Relaxed structures from a DFT study of As on Ga's site at the Ga core of the Frank partial of vacancy type in GaAs (F-43m)

They can include metastable forms and reference structures, such as a clean host or a free molecule. Learned potentials proposed many of the starting structures, and made any amorphous part.

The defect in the dipole's cell (As309Ga307), relaxed in r2SCAN:
616
Lattice="21.3215 -21.2769 -1.8854 20.0624 21.2769 1.9412 0 0 16.0337" pbc="T T T"
As 23.962 -11.876 0.048
Ga 26.279 -11.051 0.024
As 26.274 -8.593 0.028
Ga 28.519 -7.635 -0.006
As 33.048 -7.532 0.028
Ga 7.859 -6.633 0.043
As 28.5 -5.225 0.02
Ga 24.015 -4.539 0.039
As 7.91 -4.165 0.031
Ga 30.558 -3.926 0.044
Ga 10.275 -3.611 -0.032
Ga 3.346 -2.955 0.029
As 24.122 -2.106 0.039
Ga 26.389 -1.223 0.016
As 3.493 -0.471 0.041
As 19.103 -18.321 0.09
Ga 21.489 -17.573 0.093
As 21.581 -15.11 0.071
Ga 23.936 -14.339 0.058
Ga 16.949 -14.073 0.076
As 17.003 -11.612 0.07
Ga 19.349 -10.934 0.064
Ga 12.426 -10.385 0.077
As 19.38 -8.486 0.062
As 12.443 -7.933 0.089
Ga 21.702 -7.746 0.052
Ga 14.813 -7.38 0.058
Ga 35.247 -6.343 0.067
As 21.714 -5.302 0.052
As 14.85 -4.95 0.06
Ga 17.197 -4.324 0.067
As 35.265 -3.809 0.083
Ga 37.627 -2.82 0.088
As 17.257 -1.908 0.089
Ga 29.603 -1.705 0.084
Ga 19.573 -1.172 0.068
Ga 12.708 -0.595 0.094
As 37.7 -0.322 0.051
Ga 14.967 2.108 0.217
As 12.611 1.734 0.873
Ga 9.472 7.539 1.781
As 7.353 6.17 1.937
As 14.094 7.635 1.921
As 9.524 9.992 1.873
As 16.306 11.008 1.945
Ga 11.685 11.271 1.899
Ga 27.446 -14.316 2.034
As 27.445 -11.824 2.039
Ga 29.654 -10.7 2.013
As 29.675 -8.262 2.032
Ga 25.148 -7.767 2.039
Ga 31.802 -7.011 2.04
As 25.152 -5.317 2.042
As 31.808 -4.578 2.039
Ga 27.411 -4.394 2.026
As 4.497 -3.833 2.032
Ga 6.888 -3.164 2.034
As 27.74 -1.962 2.03
Ga 23.012 -1.247 2.048
As 7.17 -0.652 2.022
As 34.152 -0.074 2.035
Ga 4.809 0.316 2.02
Ga 31.952 1.086 2.028
As 23.004 1.18 2.045
Ga 25.313 1.953 2.032
As 4.965 2.816 2.01
Ga 7.373 3.598 2.017
As 32.156 3.559 2.02
Ga 34.551 4.074 2.023
As 25.311 4.361 2.023
As 18.545 4.52 2.043
Ga 27.656 4.932 2.019
Ga 20.832 5.302 2.026
As 34.655 6.557 2.012
As 27.726 7.367 2.004
As 20.847 7.742 1.992
Ga 30.101 7.882 2.007
Ga 23.161 8.481 1.996
Ga 16.338 8.567 1.96
As 30.12 10.338 1.999
As 23.184 10.925 1.982
Ga 25.524 11.608 1.988
Ga 18.608 11.86 1.964
As 25.557 14.056 1.977
As 18.628 14.319 1.954
Ga 20.969 15.104 1.966
As 21.036 17.565 1.957
As 22.674 -18.406 2.102
Ga 17.957 -17.445 2.099
As 25.107 -15.158 2.067
As 18.073 -14.975 2.081
Ga 20.431 -14.258 2.077
As 20.481 -11.798 2.068
As 13.545 -11.312 2.072
Ga 22.816 -11.038 2.056
Ga 15.898 -10.699 2.074
As 22.839 -8.582 2.053
As 15.922 -8.251 2.075
As 8.954 -7.556 2.055
Ga 18.27 -7.613 2.068
Ga 11.304 -6.951 2.064
As 18.3 -5.178 2.072
As 11.322 -4.469 2.07
Ga 20.615 -4.449 2.06
Ga 13.733 -4.11 2.066
As 33.887 -3.032 2.055
As 20.703 -2.014 2.062
As 13.714 -1.717 2.075
Ga 16.093 -1.078 2.081
Ga 38.951 0.472 2.051
As 16.268 1.312 2.093
Ga 18.534 2.091 2.062
Ga 14 5.243 2.126
As 11.575 4.727 2.531
As 12.754 1.493 3.387
As 10.848 6.86 3.661
Ga 12.898 8.249 3.905
As 12.887 10.679 3.924
As 15.151 14.208 3.944
As 17.504 17.597 3.949
As 19.966 20.884 3.948
Ga 26.266 -11.051 4.048
As 12.445 -7.922 4.045
Ga 28.494 -7.601 4.041
As 33.053 -7.545 4.046
Ga 35.251 -6.349 4.046
As 28.487 -5.202 4.04
Ga 30.557 -3.923 4.031
As 35.272 -3.817 4.024
Ga 3.347 -2.958 4.03
Ga 37.629 -2.821 4.034
Ga 29.603 -1.704 3.965
As 3.497 -0.475 4
As 37.698 -0.322 4.049
Ga 1.159 0.398 3.996
As 30.568 0.511 4.01
Ga 35.38 0.647 4.019
As 26.419 1.152 4.044
Ga 21.874 2.019 4.049
Ga 15.051 2.103 4.029
As 8.555 2.609 4.045
Ga 3.742 3.644 3.996
As 28.744 4.122 4.043
As 21.922 4.453 4.037
Ga 31.125 4.519 4.044
Ga 24.229 5.193 4.042
Ga 17.438 5.339 4.046
As 31.209 6.97 4.023
Ga 33.574 7.508 4.02
As 24.274 7.624 4.001
As 17.44 7.771 3.987
Ga 26.613 8.281 3.988
Ga 19.735 8.582 3.998
As 26.639 10.715 3.987
As 19.745 11.032 3.975
Ga 29.012 11.262 4.001
Ga 15.129 11.731 3.952
Ga 22.071 11.796 3.983
As 22.113 14.254 3.973
Ga 24.467 14.971 3.983
Ga 17.461 15.122 3.957
Ga 19.874 18.408 3.957
As 19.108 -18.334 4.102
Ga 21.492 -17.58 4.108
As 21.577 -15.116 4.085
Ga 23.932 -14.345 4.076
Ga 16.944 -14.087 4.085
As 23.953 -11.88 4.064
As 17 -11.624 4.076
Ga 19.346 -10.94 4.073
Ga 12.432 -10.374 4.061
As 26.265 -8.591 4.051
As 19.38 -8.491 4.07
Ga 21.703 -7.75 4.06
Ga 14.811 -7.359 4.085
Ga 7.852 -6.629 4.059
As 21.717 -5.306 4.061
As 14.84 -4.924 4.094
Ga 24.018 -4.542 4.05
Ga 17.193 -4.321 4.077
As 7.895 -4.158 4.063
As 24.123 -2.109 4.053
As 17.257 -1.904 4.067
Ga 19.572 -1.165 4.056
Ga 26.391 -1.229 4.05
Ga 12.713 -0.79 4.135
Ga 8.245 0.11 4.147
As 19.574 1.264 4.092
As 35.641 3.144 4.055
As 15.177 4.495 4.088
Ga 10.264 -3.635 4.176
Ga 11.031 3.081 4.25
As 10.353 -1.218 4.816
Ga 28.641 1.824 4.792
Ga 9.558 7.299 5.788
As 9.589 9.84 5.833
As 7.342 6.133 5.901
As 13.996 7.504 5.941
Ga 11.686 11.249 5.938
Ga 27.489 -14.321 6.048
As 27.481 -11.815 6.037
Ga 29.71 -10.688 5.956
As 29.765 -8.209 6.007
Ga 31.886 -6.812 6.034
Ga 27.411 -4.383 6.049
As 31.889 -4.29 6.039
As 4.461 -3.848 6.043
Ga 34.049 -2.932 6.023
As 27.781 -1.958 6.032
As 34.148 -0.308 6.014
Ga 4.661 0.336 6.031
Ga 31.947 0.88 6.027
As 22.959 1.168 6.05
Ga 25.24 1.912 6.038
As 4.948 2.817 6
As 32.16 3.429 6.024
Ga 7.373 3.591 6.018
Ga 34.526 4.068 6.05
As 25.349 4.343 6.028
Ga 27.677 5.065 6.023
Ga 20.815 5.291 6.042
As 34.644 6.548 6.034
As 27.711 7.463 6.012
As 20.859 7.734 5.999
Ga 30.104 7.904 6.02
Ga 16.25 8.498 5.983
Ga 23.17 8.481 6.003
As 30.127 10.354 6.01
As 23.185 10.923 5.99
As 16.281 10.961 5.967
Ga 25.529 11.589 5.997
Ga 18.587 11.837 5.975
As 25.555 14.042 5.99
As 18.619 14.303 5.965
Ga 20.962 15.096 5.972
As 21.034 17.56 5.964
As 22.688 -18.405 6.115
Ga 17.931 -17.482 6.101
As 25.132 -15.152 6.076
As 18.055 -15.001 6.09
Ga 20.415 -14.272 6.086
As 20.472 -11.809 6.078
As 13.531 -11.293 6.081
Ga 22.806 -11.042 6.068
Ga 15.894 -10.716 6.08
As 22.833 -8.584 6.066
As 15.922 -8.273 6.077
Ga 25.14 -7.764 6.056
As 8.966 -7.563 6.062
Ga 18.267 -7.62 6.075
Ga 11.352 -7.08 6.077
As 25.152 -5.313 6.056
As 18.295 -5.187 6.077
As 11.407 -4.654 6.084
Ga 20.609 -4.456 6.066
Ga 13.745 -4.006 6.101
Ga 6.829 -3.164 6.065
As 20.675 -2.023 6.068
As 13.862 -1.564 6.143
Ga 22.988 -1.259 6.055
Ga 16.214 -1.035 6.088
As 6.921 -0.636 6.084
Ga 38.958 0.459 6.054
As 16.068 1.366 6.135
Ga 18.4 2.106 6.08
As 18.516 4.532 6.071
Ga 13.903 5.058 6.075
As 12.111 3.417 6.385
As 10.383 -1.182 7.342
Ga 28.629 1.831 7.266
As 10.703 6.839 7.845
Ga 12.833 8.167 7.944
As 12.877 10.624 7.947
As 17.472 17.603 7.942
Ga 26.283 -11.045 8.045
As 26.287 -8.587 8.05
Ga 28.535 -7.624 8.026
As 33.064 -7.473 8.048
As 28.518 -5.215 8.038
As 7.909 -4.164 8.049
Ga 30.562 -3.89 8.049
As 35.268 -3.733 8.045
Ga 10.274 -3.61 7.985
Ga 3.34 -2.955 8.046
Ga 29.565 -1.699 8.047
Ga 26.393 -1.231 8.03
Ga 8.331 0.205 7.964
Ga 1.156 0.399 8.035
As 30.549 0.503 8.031
As 26.417 1.151 8.031
As 8.584 2.815 8.046
As 35.613 3.056 8.038
Ga 3.765 3.649 8.005
As 28.741 4.126 8.01
As 21.93 4.45 8.041
Ga 31.129 4.49 8.015
Ga 24.234 5.19 8.016
As 31.209 6.951 8.019
Ga 33.565 7.521 8.03
As 24.271 7.622 8.013
As 17.45 7.772 7.984
Ga 26.61 8.277 8.033
Ga 19.742 8.581 7.993
As 26.635 10.711 8.013
As 19.745 11.03 7.982
Ga 29.005 11.26 8.012
Ga 15.105 11.733 7.962
Ga 22.069 11.793 7.99
As 15.13 14.223 7.954
As 22.102 14.248 7.981
Ga 24.452 14.96 7.988
Ga 17.446 15.126 7.959
Ga 19.858 18.405 7.96
As 19.989 20.883 7.956
As 19.101 -18.337 8.107
Ga 21.488 -17.577 8.11
As 21.578 -15.114 8.089
Ga 23.935 -14.338 8.076
Ga 16.941 -14.092 8.093
As 23.964 -11.875 8.066
As 16.997 -11.627 8.087
Ga 19.343 -10.943 8.082
Ga 12.422 -10.383 8.094
As 19.376 -8.493 8.08
As 12.44 -7.931 8.106
Ga 21.698 -7.75 8.071
Ga 14.811 -7.38 8.075
Ga 7.858 -6.632 8.06
Ga 35.26 -6.266 8.064
As 21.713 -5.306 8.071
As 14.849 -4.95 8.077
Ga 24.014 -4.542 8.059
Ga 17.196 -4.324 8.083
Ga 37.625 -2.843 8.069
As 24.123 -2.109 8.054
As 17.258 -1.908 8.105
Ga 19.574 -1.172 8.085
Ga 12.707 -0.594 8.111
As 3.491 -0.471 8.059
As 37.707 -0.347 8.062
Ga 35.355 0.519 8.051
As 19.581 1.258 8.053
Ga 21.879 2.015 8.056
As 15.119 4.511 8.119
Ga 17.394 5.342 8.081
Ga 14.967 2.109 8.234
Ga 10.733 4.337 8.162
As 12.61 1.735 8.888
Ga 9.471 7.553 9.802
As 14.099 7.634 9.946
As 9.529 10.011 9.892
Ga 11.681 11.313 9.929
Ga 29.683 -10.636 10.031
As 29.758 -8.173 10.048
Ga 27.42 -4.389 10.043
As 4.492 -3.833 10.05
As 27.748 -1.959 10.046
As 7.168 -0.652 10.04
Ga 4.808 0.316 10.038
Ga 31.88 0.999 10.046
Ga 25.315 1.948 10.049
As 4.966 2.817 10.027
As 32.157 3.484 10.037
Ga 7.374 3.601 10.035
Ga 34.54 4.041 10.039
As 25.31 4.357 10.039
Ga 27.654 4.929 10.036
Ga 20.832 5.302 10.043
As 7.356 6.176 9.955
As 34.646 6.531 10.029
As 27.725 7.364 10.021
As 20.847 7.742 10.01
Ga 30.101 7.874 10.024
Ga 23.161 8.481 10.013
Ga 16.339 8.573 9.983
As 30.119 10.332 10.015
As 23.183 10.926 9.999
As 16.305 11.016 9.971
Ga 25.523 11.609 10.005
Ga 18.606 11.866 9.981
As 25.555 14.057 9.995
As 18.622 14.325 9.97
Ga 20.964 15.106 9.982
As 21.026 17.566 9.973
As 22.677 -18.405 10.118
Ga 17.934 -17.482 10.11
As 25.114 -15.149 10.083
As 18.059 -15.003 10.097
Ga 20.42 -14.272 10.094
Ga 27.455 -14.296 10.05
As 20.476 -11.808 10.084
As 27.469 -11.794 10.056
As 13.541 -11.314 10.084
Ga 22.812 -11.042 10.072
Ga 15.895 -10.703 10.089
As 22.839 -8.585 10.07
As 15.92 -8.254 10.09
Ga 25.149 -7.767 10.056
As 8.953 -7.556 10.071
Ga 18.268 -7.615 10.083
Ga 11.302 -6.95 10.081
Ga 31.889 -6.799 10.057
As 25.158 -5.316 10.058
As 18.298 -5.18 10.087
As 11.322 -4.469 10.086
Ga 20.613 -4.449 10.076
As 31.892 -4.288 10.057
Ga 13.733 -4.11 10.083
Ga 6.884 -3.163 10.051
Ga 34.05 -2.932 10.065
As 20.706 -2.015 10.078
As 13.714 -1.717 10.091
Ga 23.016 -1.248 10.064
Ga 16.094 -1.079 10.097
As 34.07 -0.301 10.056
Ga 38.946 0.46 10.068
As 23.005 1.179 10.061
As 16.269 1.311 10.109
Ga 18.536 2.09 10.079
As 18.546 4.519 10.06
Ga 14.002 5.243 10.148
As 11.575 4.732 10.554
As 12.754 1.494 11.402
As 10.85 6.869 11.678
Ga 12.898 8.263 11.922
As 12.888 10.697 11.94
Ga 28.511 -7.591 12.043
Ga 3.34 -2.958 12.047
Ga 29.564 -1.697 12.038
As 3.496 -0.475 12.017
Ga 1.158 0.398 12.012
Ga 15.053 2.099 12.045
As 35.614 3.059 12.047
Ga 3.746 3.65 12.012
As 31.209 6.949 12.032
Ga 33.569 7.506 12.029
As 24.274 7.623 12.017
As 17.444 7.771 12.004
Ga 26.612 8.28 12.004
Ga 19.737 8.586 12.015
As 26.638 10.715 12.003
As 19.744 11.036 11.993
Ga 29.011 11.262 12.014
Ga 15.123 11.767 11.97
Ga 22.07 11.799 12
As 15.134 14.25 11.961
As 22.108 14.256 11.99
Ga 24.463 14.972 12
Ga 17.453 15.132 11.974
As 17.485 17.602 11.966
Ga 19.857 18.402 11.975
As 19.963 20.879 11.965
As 19.109 -18.333 12.117
Ga 21.493 -17.578 12.121
As 21.579 -15.114 12.101
Ga 23.934 -14.341 12.09
Ga 16.944 -14.087 12.096
As 23.958 -11.876 12.079
As 16.999 -11.624 12.09
Ga 26.271 -11.044 12.06
Ga 19.346 -10.939 12.087
Ga 12.432 -10.374 12.075
As 26.279 -8.584 12.062
As 19.379 -8.491 12.085
As 12.444 -7.922 12.06
Ga 21.701 -7.75 12.074
As 33.069 -7.486 12.06
Ga 14.81 -7.359 12.1
Ga 7.851 -6.63 12.075
Ga 35.261 -6.267 12.08
As 21.716 -5.306 12.076
As 28.504 -5.192 12.056
As 14.84 -4.924 12.11
Ga 24.018 -4.543 12.064
Ga 17.192 -4.321 12.093
As 7.895 -4.158 12.079
Ga 30.56 -3.887 12.06
As 35.267 -3.733 12.091
Ga 37.623 -2.841 12.084
As 24.126 -2.11 12.072
As 17.258 -1.904 12.083
Ga 19.573 -1.166 12.072
Ga 26.397 -1.236 12.07
As 37.706 -0.345 12.073
As 30.55 0.503 12.061
Ga 35.354 0.522 12.061
As 26.416 1.147 12.065
As 19.576 1.263 12.108
Ga 21.875 2.018 12.066
As 8.555 2.61 12.062
As 28.742 4.121 12.061
As 15.182 4.49 12.105
As 21.923 4.452 12.053
Ga 31.128 4.489 12.056
Ga 24.229 5.192 12.058
Ga 17.44 5.339 12.063
Ga 10.264 -3.635 12.193
Ga 12.713 -0.789 12.151
Ga 8.245 0.111 12.164
Ga 11.032 3.082 12.268
As 10.353 -1.218 12.832
Ga 28.628 1.83 12.822
Ga 9.557 7.312 13.801
As 9.594 9.86 13.848
As 7.344 6.139 13.916
As 13.999 7.502 13.95
Ga 11.681 11.291 13.942
Ga 29.71 -10.688 13.974
As 29.766 -8.21 14.018
Ga 4.662 0.338 14.046
As 4.949 2.819 14.015
Ga 7.373 3.594 14.033
Ga 34.526 4.07 14.034
As 25.35 4.343 14.045
Ga 27.678 5.065 14.043
As 34.644 6.549 14.034
As 27.711 7.464 14.028
As 20.86 7.734 14.015
Ga 30.104 7.904 14.026
Ga 16.25 8.504 13.995
Ga 23.171 8.482 14.02
As 30.127 10.354 14.021
As 23.185 10.924 14.006
As 16.28 10.97 13.975
Ga 25.529 11.589 14.013
Ga 18.585 11.844 13.992
As 25.555 14.043 14.006
As 18.612 14.309 13.984
Ga 20.956 15.098 13.991
As 21.023 17.561 13.984
As 22.688 -18.402 14.131
Ga 17.955 -17.443 14.112
As 25.132 -15.151 14.091
As 18.07 -14.973 14.105
Ga 20.427 -14.256 14.102
Ga 27.489 -14.32 14.063
As 20.479 -11.797 14.093
As 27.481 -11.814 14.051
As 13.534 -11.291 14.093
Ga 22.811 -11.035 14.082
Ga 15.897 -10.712 14.094
As 22.836 -8.578 14.079
As 15.924 -8.27 14.092
Ga 25.142 -7.761 14.064
As 8.967 -7.563 14.077
Ga 18.269 -7.618 14.091
Ga 11.353 -7.081 14.093
Ga 31.886 -6.812 14.059
As 25.153 -5.311 14.068
As 18.296 -5.186 14.093
As 11.408 -4.655 14.1
Ga 20.61 -4.455 14.081
Ga 27.412 -4.382 14.06
As 31.889 -4.29 14.069
Ga 13.745 -4.006 14.117
As 4.461 -3.848 14.058
Ga 6.829 -3.165 14.08
Ga 34.046 -2.929 14.104
As 20.675 -2.022 14.084
As 27.782 -1.957 14.076
Ga 22.989 -1.258 14.072
Ga 16.214 -1.036 14.105
As 6.921 -0.636 14.1
As 34.148 -0.305 14.097
Ga 38.959 0.46 14.08
Ga 31.946 0.882 14.067
As 22.96 1.169 14.069
Ga 25.24 1.913 14.058
Ga 18.401 2.105 14.096
As 32.16 3.43 14.051
As 18.518 4.53 14.087
Ga 13.904 5.055 14.088
Ga 20.817 5.291 14.059
As 13.862 -1.564 14.159
As 16.069 1.364 14.152
As 12.114 3.411 14.401
Ga 28.641 1.826 15.296
As 10.384 -1.182 15.358
As 10.704 6.837 15.855
Ga 12.833 8.167 15.945
As 12.877 10.625 15.94
Ga 8.332 0.205 15.979
As 35.641 3.144 16.03
Ga 3.765 3.65 16.021
As 28.744 4.128 16.028
Ga 31.126 4.521 16.027
Ga 24.234 5.192 16.033
As 31.209 6.972 16.028
Ga 33.57 7.523 16.039
As 24.272 7.623 16.03
As 17.45 7.771 15.995
Ga 26.611 8.278 16.049
Ga 19.742 8.581 16.008
As 26.635 10.712 16.029
As 19.745 11.03 15.996
Ga 29.006 11.259 16.026
Ga 15.104 11.736 15.97
Ga 22.069 11.793 16.007
As 15.128 14.226 15.97
As 22.102 14.248 15.997
Ga 24.452 14.96 16.004
Ga 17.445 15.128 15.987
As 17.469 17.604 15.989
Ga 19.857 18.406 15.988
As 19.99 20.884 15.973
Ga 1.158 0.402 16.051
As 30.566 0.511 16.081
Ga 35.382 0.65 16.09
As 26.42 1.157 16.052
As 19.581 1.258 16.071
Ga 21.878 2.016 16.073
As 8.583 2.814 16.061
As 15.12 4.51 16.132
As 21.931 4.45 16.058
Ga 17.394 5.341 16.094
Ga 10.733 4.335 16.172
